Relaxed structures from a DFT study of AlCl3 adsorbed on bare rutile GeO2(110)

They can include metastable forms and reference structures, such as a clean host or a free molecule. Learned potentials proposed many of the starting structures, and made any amorphous part.

A slab (1 Al, 3 Cl, 48 Ge and 96 O atoms), relaxed in r2SCAN+rVV10 with the first 72 atoms held:
148
Lattice="10.6193 0 0 3.3333 10.0826 0 0 0 33" pbc="T T F"
O 6.471 0.84 5
O 8.796 2.521 5
O 11.121 4.201 5
O 2.828 5.881 5
O 5.153 7.562 5
O 7.479 9.242 5
Ge 5.308 0 6.067
Ge 7.633 1.681 6.067
Ge 9.959 3.361 6.067
Ge 12.284 5.041 6.067
Ge 3.99 6.722 6.067
Ge 6.316 8.402 6.067
O 8.778 0.096 6.162
O 4.163 1.584 6.163
O 11.103 1.776 6.162
O 6.489 3.264 6.163
O 2.809 3.457 6.162
O 8.814 4.944 6.163
O 5.135 5.137 6.162
O 11.139 6.625 6.163
O 7.46 6.818 6.162
O 2.846 8.305 6.163
O 9.786 8.498 6.162
O 5.171 9.986 6.163
Ge 10.618 0 6.459
Ge 2.324 1.68 6.459
Ge 4.649 3.361 6.459
Ge 6.975 5.041 6.459
Ge 9.3 6.722 6.459
Ge 11.626 8.402 6.459
O 6.47 0.84 7.44
O 8.796 2.52 7.44
O 11.121 4.2 7.44
O 2.827 5.881 7.44
O 5.153 7.561 7.44
O 7.478 9.242 7.44
O 10.617 0 8.256
O 2.323 1.68 8.256
O 4.649 3.361 8.256
O 6.974 5.041 8.256
O 9.299 6.722 8.256
O 11.625 8.402 8.256
Ge 6.47 0.84 9.282
Ge 8.795 2.52 9.282
Ge 11.121 4.2 9.282
Ge 2.827 5.881 9.282
Ge 5.152 7.561 9.282
Ge 7.478 9.242 9.282
O 8.347 0.692 9.391
O 4.593 0.988 9.39
O 10.672 2.372 9.391
O 6.918 2.668 9.39
O 2.378 4.053 9.391
O 9.244 4.349 9.39
O 4.704 5.733 9.391
O 11.569 6.029 9.39
O 7.029 7.413 9.391
O 3.276 7.71 9.39
O 9.355 9.094 9.391
O 5.601 9.39 9.39
Ge 1.161 0.84 9.512
Ge 3.486 2.52 9.512
Ge 5.811 4.201 9.512
Ge 8.137 5.881 9.512
Ge 10.462 7.562 9.512
Ge 12.788 9.242 9.512
O 10.617 -0.001 10.677
O 2.323 1.68 10.677
O 4.649 3.36 10.677
O 6.974 5.041 10.677
O 9.3 6.721 10.677
O 11.625 8.402 10.677
O 8.775 2.513 11.249
O 11.121 4.201 11.243
O 2.826 5.881 11.243
O 5.165 7.578 11.249
O 6.448 0.838 11.283
O 7.486 9.262 11.283
Ge 9.945 3.36 12.391
Ge 12.277 5.05 12.41
Ge 3.994 6.733 12.391
O 8.741 0.143 12.536
Ge 7.61 1.663 12.452
O 11.064 1.831 12.509
O 6.521 3.223 12.545
O 2.768 3.513 12.534
O 8.847 4.894 12.532
O 5.095 5.191 12.509
O 11.178 6.572 12.533
O 7.427 6.867 12.535
O 2.883 8.258 12.532
Ge 6.338 8.418 12.452
O 5.2 9.942 12.545
Ge 8.645 10.076 12.516
Ge 10.609 0.003 12.64
O 4.185 1.552 12.575
Ge 2.311 1.678 12.586
Ge 4.655 3.372 12.586
Ge 6.974 5.049 12.64
O 9.755 8.539 12.552
Ge 9.298 6.723 12.65
Ge 11.623 8.404 12.651
O 6.482 0.846 13.74
O 8.827 2.524 13.655
O 11.117 4.201 13.662
O 2.828 5.885 13.662
O 5.139 7.532 13.655
O 7.468 9.232 13.74
O 2.257 1.708 14.449
O 4.643 3.432 14.449
O 10.599 0.025 14.484
O 6.955 5.066 14.484
O 9.307 6.696 14.489
O 11.646 8.387 14.489
Ge 8.818 2.53 15.443
Ge 5.136 7.544 15.443
Ge 3.439 2.585 15.55
Ge 11.105 4.223 15.452
Ge 2.811 5.903 15.452
O 6.973 2.679 15.619
O 5.574 9.341 15.619
O 8.364 0.783 15.731
Ge 6.486 0.854 15.653
O 4.592 0.989 15.676
O 2.34 4.106 15.711
O 6.937 7.426 15.731
O 9.32 9.143 15.685
Ge 7.46 9.231 15.653
Ge 1.164 0.805 15.84
O 10.686 2.438 15.797
Ge 5.843 4.186 15.84
O 9.282 4.294 15.763
O 4.637 5.741 15.797
O 11.609 5.974 15.796
O 3.316 7.656 15.763
Ge 8.115 5.893 15.857
Ge 10.435 7.598 15.857
Ge 12.783 9.267 15.857
O 0.023 0.003 16.939
O 2.489 1.693 16.881
O 4.584 3.207 16.882
O 6.963 5.019 16.939
O 9.276 6.735 16.92
O 11.619 8.429 16.92
Al 4.13 1.629 17.913
Cl 6.443 1.097 17.99
Cl 7.241 9.348 17.99
Cl 3.695 2.23 19.864

A slab (1 Al, 3 Cl, 48 Ge and 96 O atoms), relaxed in r2SCAN+rVV10 with the first 72 atoms held:
148
Lattice="10.6193 0 0 3.3333 10.0826 0 0 0 33" pbc="T T F"
O 6.471 0.84 5
O 8.796 2.521 5
O 11.121 4.201 5
O 2.828 5.881 5
O 5.153 7.562 5
O 7.479 9.242 5
Ge 5.308 0 6.067
Ge 7.633 1.681 6.067
Ge 9.959 3.361 6.067
Ge 12.284 5.041 6.067
Ge 3.99 6.722 6.067
Ge 6.316 8.402 6.067
O 8.778 0.096 6.162
O 4.163 1.584 6.163
O 11.103 1.776 6.162
O 6.489 3.264 6.163
O 2.809 3.457 6.162
O 8.814 4.944 6.163
O 5.135 5.137 6.162
O 11.139 6.625 6.163
O 7.46 6.818 6.162
O 2.846 8.305 6.163
O 9.786 8.498 6.162
O 5.171 9.986 6.163
Ge 10.618 0 6.459
Ge 2.324 1.68 6.459
Ge 4.649 3.361 6.459
Ge 6.975 5.041 6.459
Ge 9.3 6.722 6.459
Ge 11.626 8.402 6.459
O 6.47 0.84 7.44
O 8.796 2.52 7.44
O 11.121 4.2 7.44
O 2.827 5.881 7.44
O 5.153 7.561 7.44
O 7.478 9.242 7.44
O 10.617 0 8.256
O 2.323 1.68 8.256
O 4.649 3.361 8.256
O 6.974 5.041 8.256
O 9.299 6.722 8.256
O 11.625 8.402 8.256
Ge 6.47 0.84 9.282
Ge 8.795 2.52 9.282
Ge 11.121 4.2 9.282
Ge 2.827 5.881 9.282
Ge 5.152 7.561 9.282
Ge 7.478 9.242 9.282
O 8.347 0.692 9.391
O 4.593 0.988 9.39
O 10.672 2.372 9.391
O 6.918 2.668 9.39
O 2.378 4.053 9.391
O 9.244 4.349 9.39
O 4.704 5.733 9.391
O 11.569 6.029 9.39
O 7.029 7.413 9.391
O 3.276 7.71 9.39
O 9.355 9.094 9.391
O 5.601 9.39 9.39
Ge 1.161 0.84 9.512
Ge 3.486 2.52 9.512
Ge 5.811 4.201 9.512
Ge 8.137 5.881 9.512
Ge 10.462 7.562 9.512
Ge 12.788 9.242 9.512
O 10.617 -0.001 10.677
O 2.323 1.68 10.677
O 4.649 3.36 10.677
O 6.974 5.041 10.677
O 9.3 6.721 10.677
O 11.625 8.402 10.677
O 2.826 5.885 11.246
O 5.153 7.561 11.25
O 7.474 9.244 11.246
O 6.489 0.845 11.253
O 8.797 2.518 11.271
O 11.11 4.184 11.253
Ge 5.314 0.004 12.398
Ge 12.278 5.036 12.398
Ge 3.992 6.717 12.414
Ge 6.319 8.398 12.414
O 4.202 1.533 12.519
Ge 7.647 1.694 12.461
O 6.521 3.218 12.543
Ge 9.94 3.351 12.46
O 2.774 3.509 12.525
O 8.847 4.898 12.543
O 5.096 5.19 12.533
O 11.175 6.572 12.519
O 7.422 6.871 12.533
O 2.889 8.258 12.538
O 9.747 8.547 12.525
O 5.202 9.929 12.538
O 8.753 0.143 12.556
Ge 2.328 1.68 12.619
O 11.066 1.814 12.556
Ge 4.649 3.36 12.641
Ge 6.974 5.04 12.647
Ge 9.3 6.721 12.641
Ge 11.623 8.397 12.618
Ge 3.333 10.08 12.635
O 6.455 0.828 13.657
O 8.794 2.522 13.737
O 11.137 4.211 13.657
O 2.827 5.888 13.668
O 5.152 7.562 13.672
O 7.471 9.244 13.668
O 2.351 1.667 14.452
O 4.64 3.366 14.482
O 6.963 5.056 14.487
O 9.297 6.731 14.482
O 11.628 8.371 14.452
O 3.349 10.057 14.528
Ge 6.465 0.826 15.446
Ge 11.135 4.201 15.446
Ge 2.828 5.887 15.464
Ge 5.156 7.555 15.464
Ge 7.471 9.243 15.464
O 8.299 0.69 15.675
O 10.688 2.417 15.676
Ge 8.798 2.515 15.656
O 6.924 2.589 15.71
O 2.351 4.107 15.749
O 9.317 4.318 15.71
O 9.311 9.136 15.75
Ge 1.198 0.875 15.768
O 4.627 0.929 15.756
O 4.66 5.794 15.772
O 11.614 5.979 15.757
O 6.985 7.474 15.772
O 3.316 7.682 15.775
Ge 12.741 9.216 15.767
O 5.614 9.342 15.775
Ge 3.506 2.532 15.855
Ge 5.823 4.184 15.854
Ge 8.148 5.864 15.853
Ge 10.443 7.545 15.856
O 2.33 1.673 16.888
O 4.654 3.367 16.929
O 6.993 5.013 16.917
O 9.29 6.717 16.929
O 11.629 8.393 16.888
O 10.57 0.064 16.96
Cl 8.835 2.461 18.038
Al 10.14 0.657 18.625
Cl 1.136 1.425 19.692
Cl 12.241 9.446 19.692

A slab (48 Ge and 96 O atoms), relaxed in r2SCAN+rVV10 with the first 72 atoms held:
144
Lattice="10.6193 0 0 3.3333 10.0826 0 0 0 29" pbc="T T F"
O 6.471 0.84 5
O 8.796 2.521 5
O 11.121 4.201 5
O 2.828 5.881 5
O 5.153 7.562 5
O 7.479 9.242 5
Ge 5.308 0 6.067
Ge 7.633 1.681 6.067
Ge 9.959 3.361 6.067
Ge 12.284 5.041 6.067
Ge 3.99 6.722 6.067
Ge 6.316 8.402 6.067
O 8.778 0.096 6.162
O 4.163 1.584 6.163
O 11.103 1.776 6.162
O 6.489 3.264 6.163
O 2.809 3.457 6.162
O 8.814 4.944 6.163
O 5.135 5.137 6.162
O 11.139 6.625 6.163
O 7.46 6.818 6.162
O 2.846 8.305 6.163
O 9.786 8.498 6.162
O 5.171 9.986 6.163
Ge 10.618 0 6.459
Ge 2.324 1.68 6.459
Ge 4.649 3.361 6.459
Ge 6.975 5.041 6.459
Ge 9.3 6.722 6.459
Ge 11.626 8.402 6.459
O 6.47 0.84 7.44
O 8.796 2.52 7.44
O 11.121 4.2 7.44
O 2.827 5.881 7.44
O 5.153 7.561 7.44
O 7.478 9.242 7.44
O 10.617 0 8.256
O 2.323 1.68 8.256
O 4.649 3.361 8.256
O 6.974 5.041 8.256
O 9.299 6.722 8.256
O 11.625 8.402 8.256
Ge 6.47 0.84 9.282
Ge 8.795 2.52 9.282
Ge 11.121 4.2 9.282
Ge 2.827 5.881 9.282
Ge 5.152 7.561 9.282
Ge 7.478 9.242 9.282
O 8.347 0.692 9.391
O 4.593 0.988 9.39
O 10.672 2.372 9.391
O 6.918 2.668 9.39
O 2.378 4.053 9.391
O 9.244 4.349 9.39
O 4.704 5.733 9.391
O 11.569 6.029 9.39
O 7.029 7.413 9.391
O 3.276 7.71 9.39
O 9.355 9.094 9.391
O 5.601 9.39 9.39
Ge 1.161 0.84 9.512
Ge 3.486 2.52 9.512
Ge 5.811 4.201 9.512
Ge 8.137 5.881 9.512
Ge 10.462 7.562 9.512
Ge 12.788 9.242 9.512
O 10.617 -0.001 10.677
O 2.323 1.68 10.677
O 4.649 3.36 10.677
O 6.974 5.041 10.677
O 9.3 6.721 10.677
O 11.625 8.402 10.677
O 6.469 0.841 11.249
O 8.795 2.521 11.249
O 11.12 4.202 11.249
O 2.826 5.882 11.249
O 5.152 7.562 11.249
O 7.477 9.243 11.249
Ge 5.307 0 12.413
Ge 7.632 1.681 12.413
Ge 9.958 3.361 12.413
Ge 12.283 5.041 12.413
Ge 3.989 6.722 12.413
Ge 6.315 8.402 12.413
O 8.74 0.148 12.534
O 4.199 1.533 12.536
O 11.065 1.829 12.533
O 6.525 3.213 12.536
O 2.771 3.509 12.533
O 8.85 4.894 12.536
O 5.097 5.189 12.533
O 11.176 6.574 12.536
O 7.422 6.87 12.534
O 2.882 8.255 12.536
O 9.748 8.55 12.533
O 5.207 9.935 12.536
Ge 10.616 0 12.645
Ge 2.322 1.681 12.645
Ge 4.648 3.361 12.645
Ge 6.973 5.042 12.645
Ge 9.299 6.722 12.645
Ge 11.624 8.402 12.644
O 6.47 0.84 13.67
O 8.795 2.521 13.67
O 11.121 4.201 13.67
O 2.827 5.881 13.669
O 5.152 7.561 13.67
O 7.478 9.242 13.67
O 10.615 0.002 14.485
O 2.321 1.683 14.485
O 4.647 3.363 14.485
O 6.972 5.043 14.486
O 9.298 6.724 14.485
O 11.623 8.405 14.485
Ge 6.469 0.841 15.464
Ge 8.794 2.522 15.464
Ge 11.12 4.202 15.464
Ge 2.826 5.883 15.464
Ge 5.151 7.563 15.464
Ge 7.477 9.244 15.464
O 8.308 0.746 15.762
O 4.63 0.937 15.759
O 10.633 2.427 15.762
O 6.955 2.618 15.759
O 2.339 4.107 15.762
O 9.28 4.299 15.759
O 4.664 5.788 15.763
O 11.606 5.979 15.759
O 6.99 7.468 15.763
O 3.312 7.659 15.759
O 9.315 9.149 15.763
O 5.638 9.339 15.759
Ge 1.159 0.841 15.859
Ge 3.484 2.522 15.86
Ge 5.81 4.202 15.859
Ge 8.135 5.883 15.861
Ge 10.461 7.563 15.859
Ge 12.786 9.244 15.86
O 10.616 0.001 16.926
O 2.322 1.681 16.926
O 4.648 3.361 16.926
O 6.973 5.042 16.927
O 9.299 6.723 16.927
O 11.625 8.402 16.926
